Relaxed structures from a DFT study of SiF3I adsorbed on Si-terminated C54-TiSi2(111)

They can include metastable forms and reference structures, such as a clean host or a free molecule. Learned potentials proposed many of the starting structures, and made any amorphous part.

A slab (F3ISi49Ti24), relaxed in rev-vdW-DF2 with the first 30 atoms held:
77
Lattice="11.8869 0 0 -3.2621 11.4608 0 0 0 25" pbc="T T F"
Si 0.07 2.651 6
Si 6.014 2.651 6
Si 2.945 6.471 6
Si 8.889 6.471 6
Si -0.123 10.292 6
Si 5.82 10.292 6
Si 3.042 1.896 6.934
Si 8.986 1.896 6.934
Si -0.026 5.716 6.934
Si 5.917 5.716 6.934
Si 2.849 9.536 6.934
Si 8.792 9.536 6.934
Ti 5.072 0.384 7.256
Ti 11.016 0.384 7.256
Ti 2.004 4.204 7.256
Ti 7.947 4.204 7.256
Ti -1.065 8.024 7.256
Ti 4.879 8.024 7.256
Ti -0.968 3.448 8.19
Ti 4.975 3.448 8.19
Ti 1.907 7.269 8.19
Ti 7.85 7.269 8.19
Ti -1.162 11.089 8.19
Ti 4.782 11.089 8.19
Si 1.062 1.936 8.512
Si 7.005 1.936 8.512
Si 3.937 5.757 8.512
Si 9.88 5.757 8.512
Si 0.868 9.577 8.512
Si 6.812 9.577 8.512
Si 3.998 1.211 9.459
Si 9.941 1.212 9.458
Si 0.928 5.031 9.459
Si 6.872 5.031 9.457
Si -2.14 8.852 9.457
Si 3.803 8.85 9.458
Si 2.92 3.453 9.736
Si 8.864 3.453 9.735
Si -0.148 7.273 9.736
Si 5.795 7.272 9.735
Si 2.727 11.093 9.735
Si 8.67 11.093 9.733
Si -0.049 2.704 10.539
Si 5.895 2.703 10.539
Si 2.826 6.522 10.54
Si 8.769 6.522 10.537
Si -0.243 10.343 10.537
Si 5.699 10.343 10.537
Ti 1.992 1.184 11.129
Ti 7.936 1.184 11.128
Ti -1.076 5.005 11.128
Ti 4.868 5.004 11.127
Ti 1.799 8.825 11.129
Ti 7.742 8.824 11.124
Ti 10.867 0.449 11.899
Ti 4.927 0.451 11.9
Ti 1.856 4.27 11.901
Ti 7.8 4.271 11.9
Ti -1.212 8.091 11.9
Ti 4.731 8.09 11.897
Si 3.808 2.752 12.263
Si 9.752 2.752 12.263
Si 0.74 6.572 12.262
Si 6.682 6.573 12.26
Si -2.328 10.392 12.254
Si 3.615 10.392 12.263
Si 0.201 2.602 12.899
Si 6.143 2.608 12.898
Si 3.075 6.429 12.9
Si 9.017 6.428 12.896
Si 5.951 10.245 12.897
Si 0.006 10.25 12.896
F -2.523 10.881 15.824
F -1.348 8.605 15.942
I 7.233 8.353 16.115
Si -2.556 9.455 16.515
F -2.31 9.662 18.065

A slab (F3ISi49Ti24), relaxed in rev-vdW-DF2 with the first 30 atoms held:
77
Lattice="11.8869 0 0 -3.2621 11.4608 0 0 0 25" pbc="T T F"
Si 0.07 2.651 6
Si 6.014 2.651 6
Si 2.945 6.471 6
Si 8.889 6.471 6
Si -0.123 10.292 6
Si 5.82 10.292 6
Si 3.042 1.896 6.934
Si 8.986 1.896 6.934
Si -0.026 5.716 6.934
Si 5.917 5.716 6.934
Si 2.849 9.536 6.934
Si 8.792 9.536 6.934
Ti 5.072 0.384 7.256
Ti 11.016 0.384 7.256
Ti 2.004 4.204 7.256
Ti 7.947 4.204 7.256
Ti -1.065 8.024 7.256
Ti 4.879 8.024 7.256
Ti -0.968 3.448 8.19
Ti 4.975 3.448 8.19
Ti 1.907 7.269 8.19
Ti 7.85 7.269 8.19
Ti -1.162 11.089 8.19
Ti 4.782 11.089 8.19
Si 1.062 1.936 8.512
Si 7.005 1.936 8.512
Si 3.937 5.757 8.512
Si 9.88 5.757 8.512
Si 0.868 9.577 8.512
Si 6.812 9.577 8.512
Si 3.997 1.21 9.458
Si 9.941 1.21 9.458
Si 0.928 5.031 9.458
Si 6.873 5.031 9.458
Si -2.14 8.851 9.459
Si 3.804 8.852 9.458
Si 2.92 3.451 9.735
Si 8.864 3.452 9.736
Si -0.148 7.273 9.736
Si 5.796 7.272 9.734
Si 2.727 11.094 9.737
Si 8.67 11.093 9.735
Si -0.049 2.702 10.539
Si 5.895 2.701 10.542
Si 2.824 6.524 10.535
Si 8.769 6.522 10.539
Si -0.243 10.343 10.539
Si 5.7 10.343 10.536
Ti 1.993 1.185 11.128
Ti 7.937 1.183 11.127
Ti -1.077 5.004 11.129
Ti 4.865 5.003 11.12
Ti 1.799 8.825 11.129
Ti 7.741 8.824 11.13
Ti 4.924 0.45 11.901
Ti 10.869 0.45 11.899
Ti 1.858 4.27 11.899
Ti 7.801 4.269 11.898
Ti -1.213 8.089 11.901
Ti 4.729 8.092 11.895
Si 3.811 2.754 12.262
Si 9.75 2.751 12.265
Si 0.739 6.572 12.265
Si 6.679 6.57 12.256
Si -2.329 10.393 12.261
Si 3.612 10.392 12.269
Si 0.199 2.609 12.898
Si 6.148 2.604 12.903
Si 3.075 6.425 12.892
Si 9.013 6.427 12.899
Si 0.007 10.245 12.899
Si 5.946 10.251 12.896
I 5.501 5.265 15.945
F 5.061 8.555 15.921
F 2.88 7.272 16.326
Si 4.431 7.299 16.654
F 4.592 7.518 18.213

A slab (F3ISi49Ti24), relaxed in rev-vdW-DF2 with the first 30 atoms held:
77
Lattice="11.8869 0 0 -3.2621 11.4608 0 0 0 25" pbc="T T F"
Si 0.07 2.651 6
Si 6.014 2.651 6
Si 2.945 6.471 6
Si 8.889 6.471 6
Si -0.123 10.292 6
Si 5.82 10.292 6
Si 3.042 1.896 6.934
Si 8.986 1.896 6.934
Si -0.026 5.716 6.934
Si 5.917 5.716 6.934
Si 2.849 9.536 6.934
Si 8.792 9.536 6.934
Ti 5.072 0.384 7.256
Ti 11.016 0.384 7.256
Ti 2.004 4.204 7.256
Ti 7.947 4.204 7.256
Ti -1.065 8.024 7.256
Ti 4.879 8.024 7.256
Ti -0.968 3.448 8.19
Ti 4.975 3.448 8.19
Ti 1.907 7.269 8.19
Ti 7.85 7.269 8.19
Ti -1.162 11.089 8.19
Ti 4.782 11.089 8.19
Si 1.062 1.936 8.512
Si 7.005 1.936 8.512
Si 3.937 5.757 8.512
Si 9.88 5.757 8.512
Si 0.868 9.577 8.512
Si 6.812 9.577 8.512
Si 3.997 1.212 9.458
Si 9.941 1.211 9.458
Si 0.926 5.033 9.457
Si 6.873 5.031 9.458
Si -2.14 8.852 9.458
Si 3.804 8.851 9.459
Si 2.918 3.453 9.731
Si 8.864 3.453 9.736
Si -0.148 7.274 9.736
Si 5.796 7.273 9.735
Si 2.726 11.093 9.736
Si 8.67 11.093 9.735
Si -0.049 2.704 10.536
Si 5.897 2.704 10.539
Si 2.824 6.521 10.535
Si 8.77 6.523 10.539
Si -0.243 10.343 10.537
Si 5.701 10.343 10.539
Ti 1.992 1.185 11.13
Ti 7.936 1.184 11.129
Ti -1.077 5.004 11.129
Ti 4.867 5.006 11.128
Ti 1.799 8.825 11.13
Ti 7.742 8.825 11.127
Ti 4.926 0.449 11.901
Ti 10.867 0.449 11.899
Ti 1.856 4.27 11.9
Ti 7.8 4.271 11.9
Ti -1.214 8.091 11.9
Ti 4.735 8.093 11.898
Si 3.817 2.752 12.236
Si 9.748 2.752 12.265
Si 0.734 6.571 12.267
Si 6.681 6.572 12.265
Si -2.331 10.393 12.262
Si 3.615 10.392 12.262
Si 0.196 2.603 12.893
Si 6.146 2.607 12.901
Si 3.07 6.441 12.891
Si 9.017 6.427 12.899
Si 0.005 10.245 12.894
Si 5.95 10.249 12.899
F 1.944 0.898 15.602
F 4.494 0.836 15.881
I 3.247 3.906 16.111
Si 3.163 1.521 16.4
F 2.987 1.142 17.926

A slab (F3ISi49Ti24), relaxed in rev-vdW-DF2 with the first 30 atoms held:
77
Lattice="11.8869 0 0 -3.2621 11.4608 0 0 0 25" pbc="T T F"
Si 0.07 2.651 6
Si 6.014 2.651 6
Si 2.945 6.471 6
Si 8.889 6.471 6
Si -0.123 10.292 6
Si 5.82 10.292 6
Si 3.042 1.896 6.934
Si 8.986 1.896 6.934
Si -0.026 5.716 6.934
Si 5.917 5.716 6.934
Si 2.849 9.536 6.934
Si 8.792 9.536 6.934
Ti 5.072 0.384 7.256
Ti 11.016 0.384 7.256
Ti 2.004 4.204 7.256
Ti 7.947 4.204 7.256
Ti -1.065 8.024 7.256
Ti 4.879 8.024 7.256
Ti -0.968 3.448 8.19
Ti 4.975 3.448 8.19
Ti 1.907 7.269 8.19
Ti 7.85 7.269 8.19
Ti -1.162 11.089 8.19
Ti 4.782 11.089 8.19
Si 1.062 1.936 8.512
Si 7.005 1.936 8.512
Si 3.937 5.757 8.512
Si 9.88 5.757 8.512
Si 0.868 9.577 8.512
Si 6.812 9.577 8.512
Si 3.997 1.21 9.458
Si 9.941 1.211 9.458
Si 0.929 5.031 9.459
Si 6.873 5.031 9.457
Si -2.14 8.851 9.458
Si 3.804 8.852 9.458
Si 2.92 3.452 9.735
Si 8.864 3.452 9.735
Si -0.149 7.273 9.736
Si 5.796 7.272 9.735
Si 2.727 11.093 9.736
Si 8.67 11.093 9.736
Si -0.049 2.703 10.539
Si 5.894 2.702 10.538
Si 2.825 6.524 10.537
Si 8.768 6.522 10.538
Si -0.243 10.343 10.539
Si 5.7 10.343 10.536
Ti 1.992 1.184 11.128
Ti 7.936 1.184 11.127
Ti -1.077 5.004 11.129
Ti 4.865 5.003 11.121
Ti 1.799 8.825 11.129
Ti 7.741 8.824 11.128
Ti 4.923 0.45 11.9
Ti 10.869 0.451 11.899
Ti 1.857 4.27 11.9
Ti 7.8 4.27 11.898
Ti -1.213 8.09 11.9
Ti 4.729 8.093 11.896
Si 3.808 2.753 12.264
Si 9.75 2.751 12.263
Si 0.738 6.572 12.262
Si 6.676 6.571 12.259
Si -2.331 10.392 12.264
Si 3.611 10.393 12.267
Si 0.199 2.609 12.899
Si 6.146 2.603 12.897
Si 3.075 6.427 12.896
Si 9.01 6.433 12.898
Si 0.004 10.247 12.898
Si 5.947 10.251 12.895
F 7.153 8.092 15.771
F 4.616 8.444 15.87
I 5.475 5.238 16.026
Si 5.814 7.58 16.447
F 5.916 7.87 17.999

A slab (F3ISi49Ti24), relaxed in rev-vdW-DF2 with the first 30 atoms held:
77
Lattice="11.8869 0 0 -3.2621 11.4608 0 0 0 25" pbc="T T F"
Si 0.07 2.651 6
Si 6.014 2.651 6
Si 2.945 6.471 6
Si 8.889 6.471 6
Si -0.123 10.292 6
Si 5.82 10.292 6
Si 3.042 1.896 6.934
Si 8.986 1.896 6.934
Si -0.026 5.716 6.934
Si 5.917 5.716 6.934
Si 2.849 9.536 6.934
Si 8.792 9.536 6.934
Ti 5.072 0.384 7.256
Ti 11.016 0.384 7.256
Ti 2.004 4.204 7.256
Ti 7.947 4.204 7.256
Ti -1.065 8.024 7.256
Ti 4.879 8.024 7.256
Ti -0.968 3.448 8.19
Ti 4.975 3.448 8.19
Ti 1.907 7.269 8.19
Ti 7.85 7.269 8.19
Ti -1.162 11.089 8.19
Ti 4.782 11.089 8.19
Si 1.062 1.936 8.512
Si 7.005 1.936 8.512
Si 3.937 5.757 8.512
Si 9.88 5.757 8.512
Si 0.868 9.577 8.512
Si 6.812 9.577 8.512
Si 3.996 1.212 9.458
Si 9.941 1.211 9.458
Si 0.926 5.033 9.457
Si 6.873 5.031 9.458
Si -2.14 8.852 9.458
Si 3.804 8.851 9.459
Si 2.918 3.453 9.731
Si 8.864 3.453 9.736
Si -0.148 7.274 9.737
Si 5.796 7.273 9.735
Si 2.726 11.093 9.736
Si 8.67 11.093 9.735
Si -0.05 2.704 10.535
Si 5.897 2.705 10.54
Si 2.824 6.521 10.535
Si 8.769 6.523 10.539
Si -0.243 10.343 10.537
Si 5.701 10.343 10.539
Ti 1.992 1.185 11.13
Ti 7.936 1.184 11.129
Ti -1.077 5.004 11.129
Ti 4.867 5.006 11.128
Ti 1.799 8.825 11.13
Ti 7.742 8.825 11.127
Ti 4.926 0.448 11.901
Ti 10.867 0.449 11.899
Ti 1.856 4.27 11.901
Ti 7.799 4.271 11.9
Ti -1.215 8.09 11.9
Ti 4.735 8.093 11.898
Si 3.818 2.752 12.235
Si 9.747 2.752 12.265
Si 0.734 6.571 12.267
Si 6.681 6.572 12.264
Si -2.331 10.393 12.262
Si 3.615 10.392 12.262
Si 0.195 2.603 12.892
Si 6.146 2.606 12.901
Si 3.07 6.442 12.89
Si 9.017 6.427 12.899
Si 0.005 10.245 12.894
Si 5.95 10.249 12.899
F 1.912 0.866 15.609
F 4.463 0.853 15.877
I 3.16 3.901 16.096
Si 3.122 1.516 16.398
F 2.959 1.141 17.927
